Relaxed crystal structures

Fe6Ge2B (P-62m), relaxed in r2SCAN:
{"group": "P-62m", "cell": {"a": 6.288, "c": 2.987}, "sites": [["Fe", "3f", 0.2379, 0, 0], ["Fe", "3g", 0.6301, 0, 0.5], ["Ge", "2c", "1/3", "2/3", 0], ["B", "1b", 0, 0, 0.5]]}

Fe2CuGe2 (Pmma), relaxed in r2SCAN:
{"group": "Pmma", "cell": {"a": 4.917, "b": 3.967, "c": 6.918}, "sites": [["Fe", "2a", 0, 0, 0], ["Fe", "2e", 0.25, 0, 0.345], ["Cu", "2d", 0, 0.5, 0.5], ["Ge", "2e", 0.25, 0, 0.6913], ["Ge", "2f", 0.25, 0.5, 0.1354]]}
